Relaxed structures from a DFT study of interstitial H near the interface of Si3N4 on the polar faces of Al0.25Ga0.75N

They can include metastable forms and reference structures, such as a clean host or a free molecule. Learned potentials proposed many of the starting structures, and made any amorphous part.

A periodic cell (Al40Ga110H43N292Si100, net moment 1 μB), relaxed in HSE06:
585
Lattice="11.0371 11.4701 0 -11.9201 11.4701 0 -0.3003 -0.2072 23.7841" pbc="T T T"
H -4.172 10.311 0.017
H 7.304 10.312 0.02
N 0.041 6.63 0.534
N -1.72 12.672 0.47
N 9.76 12.67 0.471
N -0.401 18.104 0.53
N -2.302 4.408 0.677
N -2.746 15.881 0.675
N 0.753 3.522 0.835
N 2.127 8.898 0.844
N -0.911 9.68 0.825
N -7.17 11.077 0.766
N 4.306 11.077 0.77
N 6.554 13.449 0.798
N -4.926 13.452 0.798
N -8.086 14.186 0.829
N 3.393 14.185 0.83
N 0.311 14.994 0.834
N -5.829 16.497 0.762
N 5.652 16.496 0.762
N 1.687 20.371 0.84
N -1.352 21.152 0.825
N -3.168 7.371 0.918
N -6.228 8.041 0.909
N 5.248 8.041 0.914
N -3.611 18.844 0.918
N 3.103 5.805 0.963
N -4.002 10.42 1.004
N 7.476 10.42 1.007
N -10.279 11.887 0.955
N 1.198 11.885 0.953
N 2.664 17.276 0.958
Ga -3.174 13.97 1.241
Ga 8.306 13.966 1.242
Ga -1.334 7.857 1.333
Al -2.222 10.969 1.316
Al 9.256 10.969 1.319
Ga -1.776 19.329 1.332
Al 0.409 1.678 1.354
Ga -0.524 4.871 1.394
Ga -3.641 5.572 1.441
Ga 1.791 7.049 1.373
Al 0.843 10.188 1.42
Ga -5.377 11.744 1.417
Ga 6.1 11.743 1.42
Ga -8.552 12.364 1.432
Ga 2.924 12.364 1.433
Al -0.032 13.148 1.35
Ga -6.23 14.662 1.395
Ga 5.25 14.66 1.393
Ga -0.967 16.344 1.39
Ga -4.085 17.045 1.439
Al 4.328 17.738 1.448
Ga 1.351 18.521 1.366
Al 0.403 21.66 1.42
Ga 2.581 4.094 1.457
Al 4.767 6.268 1.455
Ga -4.485 8.63 1.541
Ga 6.991 8.631 1.545
Ga -7.571 9.329 1.488
Ga 3.904 9.328 1.493
Ga 2.141 15.565 1.452
N -2.68 2.512 3.25
N -2.244 10.936 3.232
N 9.234 10.934 3.235
N -3.123 13.986 3.249
N 0.362 1.755 3.269
N -0.51 4.843 3.307
N -1.37 7.838 3.292
N 0.867 10.072 3.327
N -0.079 13.223 3.266
N -0.952 16.314 3.303
N -1.811 19.309 3.291
N 0.428 21.545 3.326
N 2.579 4.052 3.404
N -3.645 5.544 3.364
N -6.642 6.327 3.367
N 4.832 6.327 3.375
N 1.737 7.109 3.37
N -4.521 8.611 3.448
N -7.57 9.32 3.411
N 3.903 9.318 3.418
N -5.385 11.675 3.365
N 6.091 11.673 3.368
N -8.418 12.426 3.378
N 3.057 12.423 3.378
N -6.252 14.793 3.355
N 5.226 14.789 3.352
N 2.141 15.521 3.397
N -4.089 17.018 3.362
N 1.299 18.58 3.362
N 6.953 8.612 3.451
Ga -1.374 1.239 3.941
Al 3.047 5.826 3.919
Ga -0.926 9.644 3.928
Ga -10.226 11.919 3.909
Ga 1.251 11.913 3.91
Ga -1.817 12.711 3.936
Ga -4.916 13.483 3.923
Ga 6.564 13.481 3.924
Ga -2.715 15.757 3.946
Al 2.61 17.295 3.907
Ga -1.365 21.115 3.929
Ga 0.808 3.517 3.966
Ga -2.269 4.281 3.951
Ga -0.028 6.603 3.992
Ga -3.14 7.338 3.975
Al -6.253 8.076 4.007
Al 5.221 8.077 4.015
Al 2.144 8.85 3.995
Ga -4.018 10.433 3.964
Ga 7.459 10.433 3.969
Ga -7.126 11.143 4.028
Ga 4.349 11.14 4.03
Ga -8.01 14.225 3.986
Ga 3.469 14.222 3.983
Ga 0.369 14.986 3.953
Al -5.824 16.526 3.976
Al 5.655 16.522 3.97
Ga -0.466 18.075 3.984
Ga -3.584 18.811 3.975
Al 1.71 20.322 3.984
N 3.007 5.838 5.847
N 2.575 17.303 5.834
N -1.373 1.219 5.893
N 0.782 3.536 5.921
N -2.218 4.29 5.901
N -5.359 5.037 5.855
N -0.024 6.551 5.942
N -3.133 7.353 5.91
N -6.272 8.124 5.885
N 5.199 8.126 5.894
N -9.293 8.846 5.88
N 2.171 8.845 5.896
N -0.937 9.645 5.878
N -4.047 10.452 5.916
N 7.429 10.451 5.92
N -10.213 11.935 5.88
N 1.26 11.923 5.884
N -1.817 12.695 5.888
N -4.924 13.428 5.896
N 6.556 13.425 5.895
N -8.013 14.222 5.928
N 3.464 14.214 5.924
N 0.346 15.003 5.906
N -2.664 15.769 5.896
N -5.799 16.515 5.863
N -0.456 18.017 5.934
N -3.575 18.83 5.909
N -1.37 21.114 5.88
N -7.098 11.128 5.978
N 4.373 11.124 5.978
Ga -2.707 2.488 6.517
Ga 2.576 4.046 6.521
Al -0.488 4.793 6.525
Ga -3.593 5.55 6.496
Ga -6.69 6.315 6.506
Ga 4.78 6.317 6.515
Al 1.729 7.087 6.489
Ga -1.356 7.867 6.531
Ga -4.49 8.64 6.498
Ga 6.984 8.64 6.506
Al -7.567 9.362 6.513
Al 3.9 9.361 6.52
Ga -10.621 10.145 6.524
Ga 0.838 10.139 6.542
Ga -2.259 10.913 6.537
Ga 9.22 10.908 6.544
Al -5.362 11.682 6.525
Al 6.11 11.682 6.523
Ga -0.048 13.199 6.546
Ga -3.151 13.967 6.508
Ga -6.241 14.731 6.532
Ga 5.237 14.723 6.528
Ga 2.139 15.515 6.51
Al -0.927 16.255 6.502
Ga -4.035 17.034 6.507
Al 1.305 18.559 6.466
Ga -1.795 19.332 6.521
Ga 0.391 1.728 6.56
Ga -8.455 12.435 6.557
Ga 3.018 12.429 6.558
N -0.48 4.778 8.421
N -3.636 5.543 8.432
N 1.732 7.086 8.38
N -4.514 8.622 8.442
N 6.952 8.621 8.45
N -7.528 9.326 8.402
N 3.924 9.327 8.411
N -5.368 11.688 8.429
N 6.089 11.692 8.421
N -0.914 16.227 8.393
N -4.073 17.041 8.449
N 1.322 18.556 8.354
N 0.42 1.684 8.534
N -2.71 2.483 8.46
N 2.616 4.001 8.482
N -6.631 6.31 8.465
N 4.832 6.312 8.475
N -1.362 7.903 8.473
N -10.583 10.19 8.481
N 0.85 10.181 8.513
N -2.258 10.911 8.488
N 9.223 10.886 8.494
N -8.476 12.476 8.518
N 2.984 12.466 8.52
N -0.018 13.156 8.515
N -3.154 13.974 8.452
N -6.273 14.763 8.491
N 5.198 14.751 8.486
N 2.181 15.47 8.473
N -1.782 19.345 8.463
Ga -0.438 18.033 8.945
Ga -2.27 4.293 9.033
Al -5.356 5.026 9.046
Ga -0.032 6.591 9.026
Ga -3.153 7.351 9.013
Al -6.234 8.085 9.019
Al 5.224 8.087 9.025
Ga -2.709 15.782 9.023
Ga -3.577 18.855 9.042
Ga -1.388 1.203 9.129
Ga 0.848 3.501 9.133
Ga 3.026 5.807 9.09
Ga -9.295 8.849 9.092
Ga 2.156 8.848 9.106
Ga -4.041 10.405 9.078
Ga 7.418 10.414 9.075
Ga -7.152 11.133 9.053
Ga 4.312 11.13 9.065
Ga -1.826 12.701 9.1
Ga -4.93 13.471 9.087
Ga 6.545 13.464 9.093
Al -8.007 14.232 9.099
Al 3.466 14.22 9.095
Ga 0.419 14.962 9.116
Al -5.797 16.513 9.056
Ga 2.608 17.274 9.078
Ga -1.303 21.132 9.141
Ga -0.914 9.686 9.185
Al -10.18 11.919 9.159
Al 1.281 11.911 9.158
N -5.333 4.997 10.94
N -3.124 7.374 10.922
N -6.236 8.078 10.908
N 5.169 8.081 10.914
N -0.29 17.929 10.871
N -2.277 4.302 10.959
N 2.962 5.831 11.037
N -0.017 6.627 10.951
N -4.039 10.41 11.041
N 7.333 10.446 11.017
N -7.192 11.049 10.995
N 4.231 11.047 11.01
N -1.851 12.764 11.044
N -7.995 14.25 10.999
N 3.468 14.224 10.995
N -2.714 15.794 10.952
N -5.766 16.493 10.95
N 2.568 17.287 11.028
N -3.587 18.93 10.958
N -1.427 1.277 11.076
N 0.82 3.478 11.129
N -9.234 8.779 11.061
N 2.16 8.795 11.075
N -10.187 11.935 11.083
N 1.238 11.902 11.079
N -4.875 13.456 11.059
N 6.589 13.46 11.065
N 0.407 14.916 11.119
N -1.148 21.231 11.065
N -0.925 9.748 11.206
H -1.039 18.537 11.167
Ga -0.506 4.85 11.532
Ga -0.927 16.237 11.536
Al 0.357 1.679 11.648
Al -2.699 2.575 11.598
Ga -3.604 5.615 11.581
Ga -6.664 6.268 11.551
Ga 4.777 6.265 11.56
Ga -1.374 7.891 11.602
Ga -4.475 8.594 11.562
Ga 6.897 8.634 11.575
Al -7.508 9.263 11.59
Al 3.895 9.265 11.601
Ga -5.44 11.64 11.587
Ga 5.973 11.667 11.604
Al -0.084 13.146 11.642
Al -3.132 14.05 11.569
Ga -6.232 14.717 11.629
Ga 5.227 14.705 11.626
Ga -4.03 17.135 11.586
Al 1.666 7.06 11.678
Ga -2.344 11.025 11.75
Ga 3.014 12.435 11.704
Ga -8.412 12.452 11.695
Al 1.312 18.526 11.68
Ga 2.602 4.047 11.78
Ga -10.445 10.116 11.837
Ga 9.036 11.047 11.837
Ga 2.181 15.51 11.775
Ga 0.932 10.106 11.864
Ga -2.282 20.05 11.93
H 0.251 1.5 13.228
H -0.208 12.952 13.222
H -8.157 12.611 13.286
H 3.222 12.607 13.289
N -2.571 2.961 13.406
N -5.824 11.484 13.418
N 5.625 11.543 13.446
N -2.965 14.408 13.376
N -1.123 16.665 13.438
N -0.69 5.198 13.458
N -3.407 5.78 13.498
N -6.47 6.113 13.453
N 4.983 6.097 13.461
N -1.491 7.816 13.496
N 6.945 8.246 13.461
N -4.5 8.287 13.452
N -7.418 8.694 13.55
N -3.862 17.213 13.508
N 0.942 18.64 13.532
N 1.383 7.152 13.55
N 4.034 8.689 13.559
N -1.969 19.254 13.559
N 2.936 4.267 13.659
N -6.352 14.612 13.731
N 5.106 14.631 13.725
N 2.497 15.761 13.656
N -9.9 9.842 13.809
N 1.553 9.831 13.818
N -2.902 11.473 13.806
H -0.029 4.534 13.887
Si -2.337 4.577 13.938
H -7.213 9.628 13.937
N 8.511 11.562 13.895
H 6.078 14.874 13.944
Si -2.768 16.024 13.925
H -0.466 16.005 13.887
Si -3.087 7.419 14.008
Si -5.99 7.622 14.04
H 4.244 9.619 13.953
H -5.388 14.87 13.962
Si -0.224 6.839 14.117
Si 5.452 7.605 14.053
Si -0.658 18.302 14.104
Si -3.581 18.838 14.054
Si -7.386 16.113 14.218
Si 4.098 16.137 14.213
H 0.435 2.651 14.311
Si 2.362 8.348 14.32
H 0.005 14.114 14.307
Si 1.941 19.829 14.309
H -2.165 10.98 14.359
H 9.264 11.043 14.388
Si -6.325 12.817 14.438
Si -4.527 11.193 14.486
Si 6.907 11.254 14.537
Si 5.119 12.86 14.476
Si -3.083 13.192 14.562
Si 8.348 13.243 14.625
N 0.543 3.391 15.015
N 0.105 14.862 15.002
Si 2.163 3.904 15.127
Si -10.592 10.614 15.099
Si 0.883 10.608 15.113
N -4.665 12.861 15.138
Si 1.725 15.38 15.121
N 6.755 12.917 15.205
N -10.404 12.283 15.381
N 1.066 12.281 15.385
N -0.82 10.653 15.537
N -1.258 22.132 15.524
N -2.28 4.331 15.606
N -2.715 15.785 15.591
N -3.02 7.861 15.716
N -8.559 14.216 15.709
N 2.919 14.215 15.704
N -3.5 19.307 15.742
N -1.398 1.858 15.8
N -5.795 7.66 15.752
N 5.657 7.661 15.762
N -4.897 10.185 15.788
N 6.547 10.192 15.796
N -7.267 11.947 15.764
N 4.183 11.946 15.787
N -1.829 13.31 15.768
N -0.394 6.793 15.87
N -7.229 16.306 15.949
N 4.24 16.313 15.946
N -0.844 18.252 15.859
Si -0.868 3.472 16.037
N -8.676 8.05 15.997
N 2.784 8.053 16.014
Si -1.307 14.927 16.026
Si -0.112 0.818 16.136
Si -0.553 12.278 16.141
Si -8.904 12.655 16.143
H -2.448 5.116 16.218
Si 2.56 12.658 16.154
H -2.885 16.574 16.199
N 1.489 16.729 16.247
N 1.936 5.255 16.255
Si -4.451 8.596 16.291
Si 6.999 8.602 16.299
Si -7.113 7.937 16.743
N -10.208 10.019 16.735
Si -2.13 19.05 16.748
Si -1.681 7.586 16.752
Si 4.345 7.936 16.757
N 1.269 10.033 16.753
Si -6.217 10.874 16.773
Si 5.235 10.875 16.793
Si -7.397 14.817 16.843
Si 4.075 14.824 16.846
H -5.519 13.526 16.921
H 5.946 13.534 16.927
Si 0.484 5.758 17.01
Si 0.034 17.222 17.004
Si 3.429 5.395 17.058
Si 2.98 16.876 17.053
Si -0.819 21.672 17.14
Si -0.381 10.203 17.155
Si -8.98 9.167 17.437
N -7.247 9.584 17.371
N 4.217 9.58 17.392
N -0.415 4.226 17.476
Si 2.487 9.168 17.454
N -0.861 15.684 17.468
N -6.241 13.831 17.578
N 5.224 13.839 17.588
H -4.675 6.056 17.7
H -5.118 17.527 17.697
N -1.189 8.918 17.795
N -9.336 12.829 17.789
N 2.119 12.845 17.794
N -1.636 20.388 17.779
N -0.153 0.314 17.858
N -2.085 6.436 17.947
N -0.601 11.788 17.864
N -2.525 17.901 17.944
N 3.597 18.183 17.949
N 4.035 6.705 17.957
N -4.406 8.774 18.006
N 7.057 8.781 18.011
N -5.084 11.597 18.031
N 6.382 11.6 18.039
N 3.487 4.008 18.063
N 3.035 15.489 18.06
H -9.906 12.098 18.186
H 1.551 12.115 18.194
N 0.596 6.753 18.444
N 0.152 18.222 18.434
H -3.185 13.62 18.531
H 8.305 13.62 18.518
Si -3.554 5.998 18.654
Si -4.12 10.367 18.73
Si 7.35 10.371 18.735
Si -3.998 17.469 18.651
Si -9.254 14.203 18.798
Si 2.218 14.215 18.802
Si -1.421 3.897 18.913
Si -1.866 15.366 18.908
N -1.832 2.215 18.983
Si -6.024 12.756 19.008
Si 5.447 12.762 19.014
N -2.279 13.686 18.982
N -3.128 4.435 19.202
Si -0.917 6.519 19.231
N -9.378 8.851 19.176
N 2.093 8.851 19.191
N -3.572 15.906 19.2
Si -1.359 17.99 19.228
Si -1.121 0.688 19.275
N 8.964 10.678 19.35
Si -1.567 12.16 19.28
N -2.512 10.677 19.358
Si -1.38 9.303 19.494
Si -1.824 20.774 19.48
Si -4.984 8.13 19.568
Si 6.488 8.132 19.572
Si 4.262 6.284 19.675
Si 3.822 17.756 19.668
N 1.294 3.035 19.827
Si 1.593 7.27 19.793
N -6.947 11.411 19.809
N 4.526 11.413 19.813
N 0.85 14.51 19.832
Si 1.153 18.742 19.78
N -0.552 4.986 19.939
N -0.995 16.456 19.932
N -8.112 13.769 19.981
N 3.365 13.773 19.979
N -6.505 16.382 20.029
N 4.973 16.384 20.026
N 2.553 5.865 20.131
N -3.988 6.867 20.103
N -6.592 7.931 20.116
N 4.883 7.931 20.124
N 2.112 17.339 20.124
N -4.431 18.339 20.1
N -1.589 7.779 20.174
N -4.847 9.759 20.169
N 6.628 9.76 20.174
N -5.53 13.961 20.222
N 5.947 13.962 20.228
N -2.033 19.252 20.166
Si -4.38 4.059 20.296
Si -4.823 15.53 20.294
N -0.037 9.896 20.447
Si -9.768 10.068 20.417
Si 1.708 10.069 20.429
N -9.788 11.794 20.358
N 1.687 11.796 20.362
N -0.476 21.365 20.428
Si 1.121 4.663 20.471
Si 0.676 16.138 20.47
Si -6.702 9.746 20.648
Si -7.033 14.842 20.611
Si 4.445 14.846 20.612
Si 4.773 9.748 20.654
Si -8.155 12.206 20.653
Si 3.319 12.211 20.655
Si 1.122 1.603 20.906
Si 0.679 13.076 20.909
H -0.833 22.175 20.947
N -0.495 0.936 20.998
H -0.395 10.71 20.96
N -0.939 12.411 21
Si -2.794 7.378 21.322
Si -3.236 18.851 21.318
H -0.303 19.696 21.341
N 0.689 7.366 21.404
H 0.142 8.225 21.355
N 0.245 18.838 21.393
N -8.345 9.893 21.513
N 3.131 9.894 21.522
Si -4.223 10.095 21.766
Si 7.253 10.096 21.77
N -4.135 4.326 22.034
N -3.552 11.75 22.021
N 7.928 11.749 22.022
N -4.577 15.797 22.032
N 0.769 4.83 22.184
N -1.939 6.032 22.216
N -3.287 8.746 22.176
N 8.19 8.746 22.176
N 0.326 16.304 22.183
N -2.382 17.505 22.211
N -5.954 10.151 22.251
N 5.523 10.153 22.256
H -4.357 12.298 22.34
H 7.123 12.3 22.337
N -7.858 12.412 22.33
N 3.619 12.415 22.332
N -7.416 15.116 22.268
N 4.061 15.119 22.268
Si -1.67 1.254 22.377
N 1.664 2.298 22.394
N -1.373 3.034 22.382
H -6.018 6.14 22.394
H 5.458 6.141 22.394
Si -2.114 12.727 22.378
N 1.221 13.772 22.396
N -1.816 14.508 22.382
Si -0.173 6.239 22.495
Si -0.616 17.714 22.491
Si -2.524 4.406 22.688
Si -2.967 15.879 22.686
Si -7.431 10.83 22.801
Si 4.045 10.832 22.805
Si -6.161 16.221 22.792
Si 5.319 16.221 22.792
Si 0.365 3.35 22.896
Si -8.502 13.884 22.893
Si 2.976 13.886 22.894
Si -0.078 14.824 22.895
H 1.895 8.678 23.608
H -1.258 9.455 23.587
H 1.455 20.154 23.604
H -1.701 20.928 23.587
H -3.522 7.325 23.693
H -6.495 7.885 23.674
H 4.978 7.884 23.679
H -3.965 18.801 23.693
